Relaxed structures from a DFT study of S on Ga's site in free-standing monolayer GaS

They can include metastable forms and reference structures, such as a clean host or a free molecule. Learned potentials proposed many of the starting structures, and made any amorphous part.

A slab (Ga71S73, charge +2, net moment 1 μB), relaxed in HSE06:
144
Lattice="21.5908 0 0 -10.7954 18.6982 0 0 0 21" pbc="T T F"
S 3.651 2.109 8.163
S 7.231 2.088 8.199
S 10.81 2.083 8.21
S 14.385 2.082 8.21
S 17.961 2.069 8.242
S 0.035 2.182 8.195
S -1.797 5.218 8.188
S 1.826 5.233 8.164
S 5.423 5.221 8.199
S 9.016 5.207 8.206
S 12.606 5.204 8.219
S 16.197 5.201 8.221
S -3.601 8.31 8.23
S -0.001 8.313 8.216
S 3.606 8.325 8.206
S 7.208 8.322 8.205
S 10.807 8.318 8.214
S 14.4 8.315 8.225
S -5.398 11.425 8.225
S -1.804 11.425 8.215
S 1.792 11.425 8.217
S 5.388 11.425 8.21
S 8.993 11.421 8.214
S 12.6 11.426 8.221
S -7.183 14.537 8.189
S -3.598 14.543 8.214
S -0.002 14.541 8.221
S 3.587 14.536 8.221
S 7.181 14.527 8.226
S 10.764 14.514 8.155
S -8.892 17.634 8.201
S -5.352 17.665 8.16
S -1.783 17.661 8.208
S 1.794 17.653 8.205
S 5.386 17.646 8.347
S 8.945 17.607 8.321
Ga 0.034 0.018 8.72
Ga 19.747 3.171 9.22
Ga 12.575 15.491 9.202
Ga 7.232 0.013 9.266
Ga 10.799 0.009 9.28
Ga 14.319 0.029 9.303
Ga 17.947 0.036 9.313
Ga 3.734 0.066 9.251
Ga 9.023 3.137 9.275
Ga 12.585 3.135 9.286
Ga 1.928 3.203 9.253
Ga 5.463 3.156 9.258
Ga 16.133 3.151 9.297
Ga -3.602 6.245 9.291
Ga 0.025 6.245 9.265
Ga 10.806 6.245 9.284
Ga 14.39 6.247 9.294
Ga 3.628 6.262 9.267
Ga 7.227 6.253 9.274
Ga 5.409 9.349 9.279
Ga 9.005 9.341 9.283
Ga 12.599 9.344 9.291
Ga -5.4 9.352 9.3
Ga -1.8 9.356 9.288
Ga 1.804 9.352 9.282
Ga 3.587 12.45 9.289
Ga 7.184 12.427 9.288
Ga 10.793 12.433 9.278
Ga -7.19 12.457 9.285
Ga -3.597 12.464 9.286
Ga -0.007 12.461 9.287
Ga 8.995 15.432 9.345
Ga 5.372 15.508 9.324
Ga -5.383 15.598 9.261
Ga -1.797 15.584 9.281
Ga 1.787 15.579 9.292
S 0.79 0.461 11.234
Ga 12.513 15.488 11.641
Ga 7.238 0.017 11.737
Ga 10.791 0.009 11.745
Ga 3.795 0.073 11.703
Ga 9.026 3.14 11.738
Ga 19.712 3.116 11.652
Ga 5.473 3.162 11.725
Ga 1.965 3.254 11.706
Ga 0.026 6.231 11.731
Ga 10.807 6.248 11.749
Ga 3.636 6.267 11.738
Ga 7.23 6.256 11.738
Ga -1.802 9.35 11.749
Ga 1.799 9.343 11.744
Ga 5.408 9.347 11.742
Ga 9.006 9.346 11.747
Ga -3.604 12.466 11.747
Ga -0.014 12.457 11.75
Ga -5.394 15.607 11.725
Ga -1.809 15.584 11.744
Ga 14.307 0.023 11.756
Ga 12.586 3.136 11.752
Ga 16.141 3.138 11.758
Ga -3.592 6.22 11.76
Ga 14.393 6.247 11.759
Ga -5.401 9.353 11.764
Ga 12.599 9.352 11.755
Ga 3.579 12.441 11.754
Ga 7.177 12.43 11.751
Ga 10.783 12.455 11.75
Ga 14.382 12.48 11.752
Ga 5.357 15.506 11.783
Ga 8.938 15.546 11.807
Ga 1.774 15.576 11.756
Ga 7.175 18.644 11.915
S 0.122 1.937 12.53
S -9.063 17.832 12.514
S 9.006 17.646 12.631
S 3.661 2.114 12.798
S 7.228 2.092 12.803
S 10.803 2.084 12.815
S 14.38 2.084 12.836
S 17.987 2.082 12.787
S -1.751 5.117 12.797
S 1.83 5.238 12.845
S 5.426 5.217 12.802
S 9.013 5.207 12.814
S 12.602 5.204 12.822
S 16.2 5.194 12.83
S -3.59 8.293 12.82
S -0.004 8.29 12.804
S 3.607 8.319 12.813
S 7.207 8.32 12.815
S 10.803 8.32 12.822
S 14.396 8.318 12.83
S -5.412 11.448 12.82
S -1.813 11.422 12.82
S 1.781 11.411 12.818
S 5.383 11.411 12.821
S 8.994 11.427 12.815
S 12.59 11.443 12.815
S -0.022 14.537 12.815
S 3.556 14.516 12.839
S 7.158 14.492 12.845
S -7.251 14.629 12.778
S -3.624 14.552 12.802
S 10.783 14.55 12.831
S 5.316 17.634 12.765
S -5.348 17.665 12.844
S -1.794 17.664 12.812
S 1.768 17.652 12.837

A slab (Ga71S73, charge +1), relaxed in HSE06:
144
Lattice="21.5908 0 0 -10.7954 18.6982 0 0 0 21" pbc="T T F"
S 3.643 2.103 8.142
S 1.821 5.223 8.144
S -5.362 17.664 8.143
S 17.954 2.044 8.161
S 7.227 2.085 8.176
S 10.81 2.08 8.181
S 14.391 2.072 8.193
S 0.023 2.177 8.173
S -1.802 5.201 8.174
S 5.419 5.217 8.176
S 9.014 5.204 8.181
S 12.605 5.198 8.191
S 16.195 5.192 8.201
S -3.604 8.307 8.201
S -0.004 8.307 8.189
S 3.603 8.322 8.182
S 7.206 8.322 8.181
S 10.804 8.317 8.191
S 14.397 8.312 8.2
S -5.404 11.423 8.201
S -1.807 11.422 8.189
S 1.791 11.424 8.19
S 5.39 11.429 8.185
S 8.99 11.427 8.192
S 12.593 11.429 8.2
S -7.192 14.537 8.173
S -3.604 14.541 8.189
S -0.006 14.537 8.19
S 3.594 14.541 8.203
S 7.188 14.544 8.217
S 10.747 14.527 8.16
S -8.898 17.63 8.173
S 8.917 17.614 8.234
S -1.786 17.658 8.181
S 1.798 17.651 8.185
S 5.394 17.651 8.217
Ga 10.792 18.696 8.63
Ga 7.229 0.007 9.241
Ga 3.712 0.059 9.232
Ga 5.454 3.149 9.234
Ga 9.027 3.13 9.248
Ga 19.699 3.131 9.193
Ga 1.907 3.184 9.233
Ga 0.014 6.233 9.24
Ga 3.62 6.257 9.241
Ga 7.224 6.252 9.248
Ga 12.561 15.494 9.193
Ga -5.39 15.594 9.239
Ga 10.807 0.003 9.251
Ga 12.599 3.121 9.258
Ga 16.171 3.116 9.263
Ga 10.809 6.241 9.257
Ga 14.393 6.237 9.266
Ga 17.985 6.236 9.264
Ga -1.804 9.35 9.26
Ga 12.597 9.346 9.266
Ga 16.189 9.347 9.272
Ga 1.799 9.352 9.253
Ga 5.406 9.358 9.252
Ga 9.003 9.35 9.258
Ga 10.784 12.447 9.262
Ga -3.6 12.461 9.259
Ga -0.007 12.461 9.258
Ga 3.591 12.461 9.262
Ga 7.182 12.454 9.267
Ga 14.393 12.457 9.263
Ga -1.797 15.58 9.253
Ga 1.792 15.577 9.262
Ga 5.381 15.572 9.298
Ga 3.581 18.691 9.267
Ga 17.907 0.029 9.367
Ga 8.979 15.494 9.366
S 0.735 0.425 11.233
Ga 19.669 3.079 11.633
Ga 12.501 15.494 11.632
Ga 7.235 0.011 11.71
Ga 10.803 0.003 11.713
Ga 3.765 0.062 11.683
Ga 9.03 3.132 11.71
Ga 12.603 3.12 11.72
Ga 16.186 3.097 11.731
Ga 1.936 3.229 11.683
Ga 5.463 3.154 11.699
Ga 0.016 6.222 11.702
Ga 10.812 6.242 11.72
Ga 14.398 6.234 11.729
Ga 17.996 6.211 11.73
Ga 3.627 6.26 11.71
Ga 7.228 6.254 11.71
Ga -1.805 9.344 11.72
Ga 1.794 9.344 11.715
Ga 16.189 9.347 11.736
Ga 5.404 9.355 11.713
Ga 9.004 9.354 11.72
Ga 12.598 9.352 11.729
Ga -3.606 12.463 11.72
Ga -0.014 12.458 11.72
Ga 3.583 12.454 11.725
Ga 7.174 12.459 11.727
Ga 10.775 12.469 11.731
Ga 14.377 12.48 11.73
Ga -5.399 15.602 11.701
Ga -1.806 15.58 11.715
Ga 1.781 15.575 11.725
Ga 3.582 18.681 11.727
Ga 5.373 15.568 11.762
Ga 8.937 15.654 11.83
Ga 7.23 18.611 11.83
S 0.106 1.928 12.514
S -9.073 17.827 12.513
S 3.653 2.109 12.772
S 7.226 2.089 12.772
S 10.806 2.079 12.784
S 14.391 2.07 12.789
S 17.99 2.061 12.811
S -1.755 5.109 12.757
S 1.824 5.229 12.812
S 5.422 5.213 12.772
S 9.011 5.203 12.782
S 12.603 5.196 12.791
S 16.2 5.181 12.79
S -3.592 8.29 12.792
S -0.007 8.286 12.774
S 3.603 8.315 12.781
S 7.204 8.319 12.784
S 10.801 8.317 12.791
S 14.395 8.311 12.8
S -5.413 11.443 12.791
S -1.814 11.419 12.789
S 1.78 11.411 12.786
S 5.381 11.412 12.791
S 8.988 11.428 12.789
S 12.587 11.44 12.789
S -3.623 14.549 12.773
S -0.023 14.534 12.786
S 3.563 14.522 12.798
S 7.154 14.5 12.815
S 10.78 14.549 12.81
S -7.249 14.624 12.756
S 5.339 17.644 12.815
S -5.355 17.663 12.812
S -1.793 17.661 12.78
S 1.778 17.652 12.791
S 8.952 17.633 12.858

A slab (Ga71S73, net moment 1 μB), relaxed in HSE06:
144
Lattice="21.5908 0 0 -10.7954 18.6982 0 0 0 21" pbc="T T F"
S -8.874 17.594 8.031
S 3.593 2.146 8.14
S -7.165 14.501 8.097
S -5.347 17.656 8.108
S 7.209 2.09 8.168
S 10.812 2.082 8.188
S 14.417 2.079 8.219
S 1.795 5.196 8.228
S 5.403 5.215 8.174
S 9.005 5.199 8.177
S 12.608 5.19 8.194
S 16.21 5.183 8.217
S -3.583 8.294 8.195
S 0.002 8.301 8.21
S 3.595 8.32 8.18
S 7.199 8.316 8.176
S 10.8 8.306 8.177
S 14.404 8.298 8.185
S -5.383 11.406 8.169
S -1.789 11.421 8.183
S 1.801 11.431 8.19
S 5.394 11.431 8.184
S 8.99 11.423 8.177
S 12.598 11.415 8.168
S -3.58 14.538 8.158
S 0.012 14.548 8.181
S 7.188 14.542 8.192
S 10.767 14.534 8.172
S 3.607 14.554 8.205
S 8.975 17.64 8.234
S -1.777 17.667 8.17
S 1.817 17.667 8.2
S 5.424 17.669 8.246
S 0.025 2.102 8.277
S 18.025 2.084 8.272
S -1.781 5.161 8.261
Ga -10.679 18.641 8.916
Ga 3.667 0.049 9.109
Ga 7.218 0.009 9.221
Ga 5.41 3.139 9.231
Ga 9.009 3.124 9.243
Ga 7.204 6.24 9.243
Ga 10.805 6.231 9.249
Ga -5.385 9.333 9.249
Ga 8.999 9.344 9.243
Ga 12.602 9.337 9.242
Ga 5.397 9.351 9.245
Ga -7.182 12.448 9.219
Ga 10.795 12.445 9.235
Ga -3.59 12.46 9.234
Ga 12.626 15.519 9.163
Ga -5.395 15.573 9.187
Ga -1.789 15.587 9.234
Ga 10.808 0.007 9.255
Ga 14.4 0.006 9.287
Ga 17.989 0.028 9.347
Ga 12.608 3.118 9.267
Ga 16.204 3.121 9.31
Ga -3.586 6.228 9.291
Ga 0.005 6.236 9.315
Ga 14.407 6.226 9.266
Ga 3.604 6.25 9.259
Ga -1.794 9.347 9.265
Ga 1.8 9.352 9.261
Ga 0.003 12.47 9.251
Ga 3.598 12.469 9.258
Ga 7.191 12.461 9.253
Ga 8.982 15.542 9.303
Ga 1.802 15.588 9.262
Ga 5.404 15.578 9.288
Ga 19.787 3.12 9.425
Ga 1.844 3.152 9.368
S 10.824 17.952 11.162
Ga 3.639 0.115 11.55
Ga 12.624 15.477 11.611
Ga 7.176 0.013 11.685
Ga 10.78 0.008 11.717
Ga 14.375 0.006 11.748
Ga 5.39 3.139 11.696
Ga 8.997 3.121 11.705
Ga 12.599 3.118 11.729
Ga -3.588 6.247 11.75
Ga 7.201 6.237 11.704
Ga 10.8 6.231 11.711
Ga 14.402 6.23 11.727
Ga 3.598 6.259 11.718
Ga -5.394 9.35 11.71
Ga 8.999 9.343 11.704
Ga 12.599 9.341 11.703
Ga -1.802 9.363 11.727
Ga 1.798 9.361 11.724
Ga 5.395 9.35 11.706
Ga 7.181 12.448 11.717
Ga 10.792 12.449 11.697
Ga -7.192 12.455 11.686
Ga -3.604 12.475 11.695
Ga -0.007 12.477 11.712
Ga 3.591 12.468 11.72
Ga -5.417 15.583 11.651
Ga -1.808 15.593 11.694
Ga 1.785 15.589 11.723
Ga 17.976 0.01 11.808
Ga 1.707 3.125 11.838
Ga 16.214 3.119 11.772
Ga 0.002 6.248 11.779
Ga 8.94 15.548 11.76
Ga 5.389 15.57 11.752
Ga -1.69 3.093 11.892
S -9.13 17.71 12.392
S 10.817 14.542 12.741
S -3.624 14.567 12.74
S -5.479 17.671 12.7
S 3.613 2.074 12.761
S 7.188 2.081 12.754
S 10.787 2.082 12.782
S 14.387 2.082 12.811
S 5.405 5.204 12.769
S 8.997 5.196 12.772
S 12.593 5.199 12.787
S 16.192 5.209 12.811
S -1.814 5.251 12.839
S 1.836 5.259 12.817
S -3.606 8.339 12.796
S -0.001 8.35 12.803
S 3.607 8.335 12.785
S 7.2 8.313 12.77
S 10.799 8.311 12.772
S 14.395 8.317 12.778
S -5.401 11.437 12.762
S 1.79 11.442 12.783
S 5.388 11.417 12.781
S 8.998 11.421 12.77
S 12.6 11.426 12.757
S -1.812 11.452 12.777
S -7.185 14.538 12.76
S 3.575 14.541 12.794
S 7.156 14.487 12.831
S -0.022 14.556 12.777
S 5.361 17.647 12.821
S -1.835 17.667 12.763
S 1.77 17.662 12.796
S 17.991 2.083 12.856
S 8.86 17.56 12.919
S 0.036 2.181 12.969

A slab (Ga71S73, charge -1), relaxed in r2SCAN+rVV10:
144
Lattice="21.4627 0 0 -10.7314 18.5873 0 0 0 21" pbc="T T F"
S -8.782 17.452 7.789
S 8.929 11.335 8.044
S 12.523 11.333 8.039
S -7.107 14.399 7.97
S -3.549 14.442 8.039
S 10.673 14.425 8.012
S -5.304 17.552 7.979
S 0.002 2.078 8.136
S 3.528 2.107 8.125
S 7.155 2.071 8.07
S 10.754 2.064 8.09
S 14.35 2.062 8.133
S 12.539 5.148 8.096
S 16.123 5.131 8.134
S 5.358 5.162 8.076
S 8.949 5.156 8.075
S -3.559 8.231 8.103
S -0.002 8.235 8.123
S 7.148 8.248 8.067
S 10.736 8.242 8.063
S 14.325 8.233 8.083
S 3.565 8.255 8.081
S -5.347 11.327 8.053
S -1.776 11.341 8.08
S 1.79 11.353 8.09
S 5.355 11.355 8.063
S 0.019 14.456 8.078
S 3.592 14.465 8.099
S 7.155 14.458 8.118
S 8.936 17.513 8.084
S -1.757 17.558 8.067
S 1.825 17.558 8.099
S -1.768 5.096 8.248
S 1.773 5.141 8.171
S 5.428 17.57 8.182
S 17.946 2.049 8.26
Ga -10.568 18.459 8.763
Ga 12.53 15.427 8.959
Ga -7.118 18.569 9.038
Ga 8.95 3.092 9.15
Ga 7.148 6.185 9.146
Ga 5.358 9.291 9.141
Ga 8.941 9.28 9.131
Ga 12.527 9.275 9.133
Ga -3.57 12.381 9.129
Ga 7.149 12.375 9.144
Ga 10.722 12.369 9.105
Ga 14.32 12.366 9.101
Ga -5.352 15.492 9.066
Ga -1.775 15.489 9.133
Ga -3.561 18.584 9.124
Ga 14.339 -0.002 9.211
Ga 5.36 3.102 9.158
Ga 12.546 3.086 9.18
Ga -3.57 6.181 9.227
Ga 3.575 6.195 9.179
Ga 10.741 6.182 9.151
Ga 14.33 6.174 9.179
Ga -5.35 9.273 9.155
Ga -1.783 9.281 9.181
Ga 1.786 9.286 9.174
Ga 0.004 12.39 9.156
Ga 3.582 12.393 9.159
Ga 1.804 15.491 9.169
Ga 5.375 15.488 9.216
Ga 8.946 15.475 9.238
Ga 0.028 18.584 9.16
Ga 1.749 3.09 9.343
Ga 16.125 3.084 9.258
Ga 0.011 6.19 9.267
Ga 7.221 18.573 9.344
Ga -1.74 3.041 9.417
S 0.494 0.269 10.959
Ga 12.447 15.443 11.381
Ga 3.607 0.01 11.464
Ga 10.711 12.389 11.542
Ga 14.284 12.417 11.539
Ga -5.382 15.511 11.505
Ga 7.14 0.004 11.566
Ga 5.341 3.1 11.591
Ga 8.941 3.093 11.587
Ga 12.535 3.089 11.618
Ga 3.579 6.228 11.61
Ga 7.149 6.186 11.583
Ga 10.736 6.189 11.587
Ga 14.32 6.186 11.617
Ga -5.377 9.318 11.591
Ga -1.797 9.311 11.619
Ga 1.786 9.306 11.612
Ga 5.363 9.304 11.576
Ga 8.942 9.288 11.568
Ga 12.52 9.291 11.569
Ga -3.591 12.404 11.564
Ga -0.009 12.403 11.592
Ga 3.575 12.398 11.598
Ga 7.139 12.381 11.575
Ga -1.801 15.497 11.57
Ga 1.784 15.493 11.608
Ga -0.002 18.585 11.596
Ga 3.583 18.579 11.644
Ga 16.137 3.081 11.692
Ga -3.589 6.233 11.655
Ga 0.009 6.218 11.704
Ga 5.366 15.488 11.652
Ga 8.909 15.598 11.694
Ga 1.637 3.095 11.806
Ga 7.286 18.511 11.797
Ga -1.654 3.063 11.891
S -9.129 17.64 12.235
S -7.212 14.529 12.549
S 3.575 2.014 12.626
S 7.147 2.06 12.648
S 7.156 8.259 12.643
S 10.732 8.262 12.647
S 8.945 11.349 12.636
S -5.398 11.405 12.637
S 12.513 11.369 12.617
S 10.756 14.447 12.593
S -3.615 14.476 12.615
S -5.39 17.545 12.618
S -1.811 17.557 12.646
S 10.723 2.063 12.669
S 14.298 2.062 12.719
S 5.372 5.163 12.67
S 8.944 5.16 12.657
S 12.514 5.165 12.678
S 16.088 5.179 12.726
S -1.829 5.264 12.749
S 1.849 5.266 12.744
S -3.605 8.323 12.699
S -0.004 8.322 12.715
S 3.595 8.299 12.676
S 14.301 8.274 12.661
S -1.811 11.393 12.663
S 1.779 11.379 12.669
S 5.361 11.35 12.662
S 3.553 14.446 12.689
S 7.137 14.393 12.673
S -0.026 14.467 12.661
S 5.326 17.541 12.72
S 1.761 17.551 12.688
S 17.888 2.052 12.784
S 8.863 17.437 12.938
S 0.026 2.431 13.211

A slab (Ga71S73, charge -1), relaxed in r2SCAN+rVV10:
144
Lattice="21.4627 0 0 -10.7314 18.5873 0 0 0 21" pbc="T T F"
S -8.784 17.452 7.787
S -5.35 11.325 8.046
S 8.926 11.334 8.036
S 12.52 11.332 8.032
S -7.11 14.398 7.962
S -3.551 14.44 8.032
S 10.67 14.425 8.007
S -5.306 17.551 7.974
S -0.002 2.079 8.13
S 3.524 2.106 8.123
S 7.152 2.07 8.065
S 10.751 2.062 8.084
S 14.348 2.06 8.128
S 12.537 5.146 8.089
S 16.121 5.13 8.13
S 5.355 5.161 8.07
S 8.946 5.154 8.067
S -3.562 8.228 8.099
S -0.005 8.233 8.118
S 7.145 8.246 8.059
S 10.733 8.24 8.054
S 14.323 8.231 8.076
S 3.562 8.253 8.075
S -1.779 11.339 8.074
S 1.787 11.351 8.084
S 5.352 11.353 8.056
S 0.017 14.454 8.071
S 3.59 14.464 8.092
S 7.153 14.458 8.114
S 8.934 17.514 8.083
S -1.759 17.557 8.06
S 1.823 17.556 8.093
S -1.771 5.093 8.248
S 1.771 5.14 8.171
S 5.426 17.569 8.179
S 17.944 2.048 8.263
Ga -10.57 18.461 8.759
Ga 12.527 15.426 8.954
Ga -7.118 18.568 9.033
Ga 8.948 3.091 9.142
Ga 7.146 6.183 9.139
Ga 10.738 6.181 9.143
Ga -5.353 9.271 9.148
Ga 5.355 9.289 9.134
Ga 8.938 9.278 9.122
Ga 12.524 9.273 9.124
Ga -3.572 12.379 9.121
Ga 0.001 12.388 9.148
Ga 7.146 12.374 9.137
Ga 10.719 12.368 9.098
Ga 14.317 12.365 9.093
Ga -5.355 15.489 9.059
Ga -1.777 15.487 9.126
Ga -3.563 18.583 9.117
Ga 5.357 3.101 9.153
Ga 12.543 3.085 9.174
Ga 3.574 6.194 9.175
Ga 14.327 6.172 9.173
Ga 17.889 6.179 9.225
Ga -1.786 9.279 9.176
Ga 1.783 9.284 9.168
Ga 3.579 12.392 9.152
Ga 1.801 15.489 9.163
Ga 5.372 15.486 9.211
Ga 8.944 15.475 9.235
Ga 0.025 18.583 9.153
Ga 3.605 18.584 9.206
Ga 1.745 3.088 9.341
Ga 16.122 3.083 9.255
Ga 0.008 6.19 9.265
Ga 7.218 18.57 9.345
Ga -1.741 3.039 9.419
S 0.484 0.267 10.956
Ga 12.445 15.44 11.376
Ga 3.604 0.01 11.461
Ga 10.709 12.387 11.535
Ga 14.282 12.415 11.532
Ga -5.384 15.509 11.498
Ga 7.138 0.001 11.559
Ga 5.338 3.099 11.587
Ga 8.938 3.091 11.579
Ga 12.532 3.088 11.612
Ga 3.576 6.226 11.607
Ga 7.146 6.184 11.576
Ga 10.733 6.187 11.579
Ga 14.317 6.185 11.611
Ga -5.379 9.316 11.585
Ga -1.799 9.309 11.614
Ga 1.783 9.304 11.607
Ga 5.359 9.302 11.569
Ga 8.94 9.286 11.559
Ga 12.518 9.289 11.561
Ga -3.594 12.403 11.557
Ga -0.012 12.401 11.585
Ga 3.572 12.396 11.59
Ga 7.137 12.379 11.568
Ga -1.804 15.495 11.562
Ga 1.781 15.491 11.601
Ga 5.363 15.487 11.647
Ga -0.004 18.583 11.589
Ga 3.579 18.578 11.639
Ga 16.132 3.08 11.689
Ga -3.591 6.23 11.653
Ga 0.005 6.216 11.701
Ga 8.906 15.597 11.691
Ga 1.633 3.09 11.804
Ga 7.283 18.508 11.798
Ga -1.656 3.059 11.893
S -9.134 17.639 12.227
S -7.215 14.527 12.543
S 3.573 2.013 12.623
S 7.145 2.058 12.641
S 8.941 5.159 12.649
S 7.153 8.258 12.635
S 10.73 8.26 12.638
S 8.942 11.346 12.628
S -5.4 11.404 12.63
S 12.511 11.366 12.608
S 10.754 14.444 12.587
S -3.617 14.475 12.608
S -5.393 17.542 12.611
S -1.814 17.555 12.64
S 10.72 2.061 12.662
S 14.294 2.06 12.715
S 5.37 5.162 12.665
S 12.51 5.164 12.671
S 16.084 5.178 12.723
S -1.831 5.261 12.748
S 1.845 5.262 12.739
S -3.608 8.322 12.694
S -0.007 8.321 12.712
S 3.592 8.298 12.671
S 14.297 8.273 12.654
S 5.358 11.348 12.654
S -1.814 11.392 12.657
S 1.776 11.378 12.662
S 3.549 14.443 12.683
S 7.134 14.391 12.668
S -0.028 14.465 12.654
S 1.758 17.548 12.682
S 5.321 17.539 12.717
S 17.883 2.05 12.783
S 8.857 17.432 12.943
S 0.024 2.427 13.213

A slab (Ga71S73, charge -2, net moment 1 μB), relaxed in r2SCAN+rVV10:
144
Lattice="21.4627 0 0 -10.7314 18.5873 0 0 0 21" pbc="T T F"
S -8.826 17.469 7.813
S -0.01 2.16 7.923
S 5.355 5.154 8.049
S 7.15 8.254 8.05
S 10.732 8.25 8.046
S -5.357 11.345 8.039
S 5.366 11.366 8.048
S 8.942 11.355 8.042
S 12.517 11.351 8.039
S -7.139 14.433 8.036
S -3.563 14.449 8.038
S 8.906 17.52 7.98
S -5.345 17.55 8.03
S -1.776 17.556 8.049
S 3.52 2.068 8.142
S 7.14 2.064 8.051
S 10.741 2.062 8.063
S 14.339 2.063 8.088
S 16.113 5.139 8.083
S 1.78 5.152 8.13
S 8.942 5.156 8.05
S 12.529 5.152 8.063
S -3.566 8.248 8.06
S 14.317 8.245 8.057
S 0 8.251 8.076
S 3.572 8.263 8.051
S -1.78 11.352 8.057
S 1.795 11.361 8.064
S 0.015 14.46 8.058
S 3.596 14.468 8.075
S 7.178 14.475 8.134
S 10.707 14.465 8.099
S 1.812 17.556 8.068
S 17.94 2.044 8.225
S -1.78 5.125 8.182
S 5.416 17.572 8.161
Ga -10.635 18.568 8.732
Ga 5.341 3.09 9.146
Ga 8.933 3.087 9.124
Ga 12.539 3.086 9.143
Ga 3.573 6.194 9.148
Ga 7.139 6.183 9.122
Ga 10.733 6.186 9.123
Ga 14.326 6.178 9.14
Ga -5.353 9.285 9.124
Ga -1.783 9.284 9.143
Ga 1.787 9.289 9.14
Ga 5.358 9.298 9.12
Ga 8.941 9.294 9.118
Ga 12.523 9.29 9.117
Ga -7.151 12.382 9.113
Ga -3.574 12.388 9.117
Ga 0.005 12.393 9.131
Ga 3.587 12.399 9.138
Ga 7.16 12.389 9.142
Ga 10.728 12.391 9.131
Ga -8.931 15.515 9.104
Ga -5.361 15.49 9.11
Ga -1.784 15.49 9.121
Ga 1.805 15.492 9.143
Ga -7.193 18.538 9.121
Ga -3.582 18.582 9.122
Ga 0.013 18.579 9.131
Ga 14.33 0.001 9.176
Ga 16.124 3.086 9.207
Ga -3.576 6.19 9.175
Ga 0.009 6.196 9.21
Ga 5.379 15.494 9.2
Ga -1.694 3.037 9.315
Ga 1.694 3.06 9.268
Ga 8.962 15.555 9.25
Ga 7.253 18.553 9.301
S 0.287 0.269 10.876
Ga -7.159 12.397 11.546
Ga -5.374 15.497 11.549
Ga 5.321 3.085 11.575
Ga 8.925 3.087 11.561
Ga 12.532 3.087 11.581
Ga 16.134 3.08 11.637
Ga -3.583 6.222 11.601
Ga 0.011 6.201 11.647
Ga 3.567 6.212 11.578
Ga 7.137 6.181 11.559
Ga 10.729 6.188 11.559
Ga 14.321 6.183 11.578
Ga -5.364 9.306 11.561
Ga -1.789 9.298 11.582
Ga 1.786 9.297 11.58
Ga 5.358 9.301 11.556
Ga 8.941 9.296 11.554
Ga 12.519 9.296 11.553
Ga -3.583 12.397 11.555
Ga -0.002 12.398 11.567
Ga 3.581 12.398 11.577
Ga 7.146 12.386 11.571
Ga 10.722 12.405 11.563
Ga -1.796 15.492 11.558
Ga 1.792 15.491 11.583
Ga 5.375 15.493 11.635
Ga -8.953 15.558 11.551
Ga -7.258 18.528 11.557
Ga -3.601 18.58 11.558
Ga -0.006 18.579 11.567
Ga 3.577 18.58 11.606
Ga 1.595 3.007 11.729
Ga 8.942 15.651 11.716
Ga -1.626 3.029 11.796
Ga 7.317 18.497 11.763
S 3.554 2.025 12.602
S 7.142 2.06 12.633
S 10.721 2.063 12.634
S 5.365 5.161 12.645
S 8.939 5.158 12.628
S 12.512 5.163 12.641
S 3.589 8.288 12.646
S 7.152 8.255 12.62
S 10.73 8.255 12.625
S 14.306 8.265 12.628
S 5.359 11.346 12.645
S 8.944 11.344 12.637
S -5.372 11.368 12.628
S -1.796 11.376 12.636
S 1.784 11.371 12.641
S 12.521 11.353 12.624
S -7.153 14.446 12.598
S 10.754 14.448 12.615
S -3.58 14.457 12.624
S -0.011 14.461 12.638
S -5.364 17.546 12.618
S -1.799 17.554 12.63
S 14.298 2.066 12.679
S 17.896 2.059 12.704
S -1.829 5.242 12.675
S 1.833 5.227 12.672
S 16.089 5.176 12.679
S -3.594 8.304 12.66
S -0.001 8.305 12.674
S 3.556 14.445 12.669
S 7.143 14.399 12.651
S -8.935 17.508 12.688
S 1.761 17.552 12.659
S 5.318 17.554 12.679
S 8.78 17.424 13.04
S 0.004 2.432 13.187
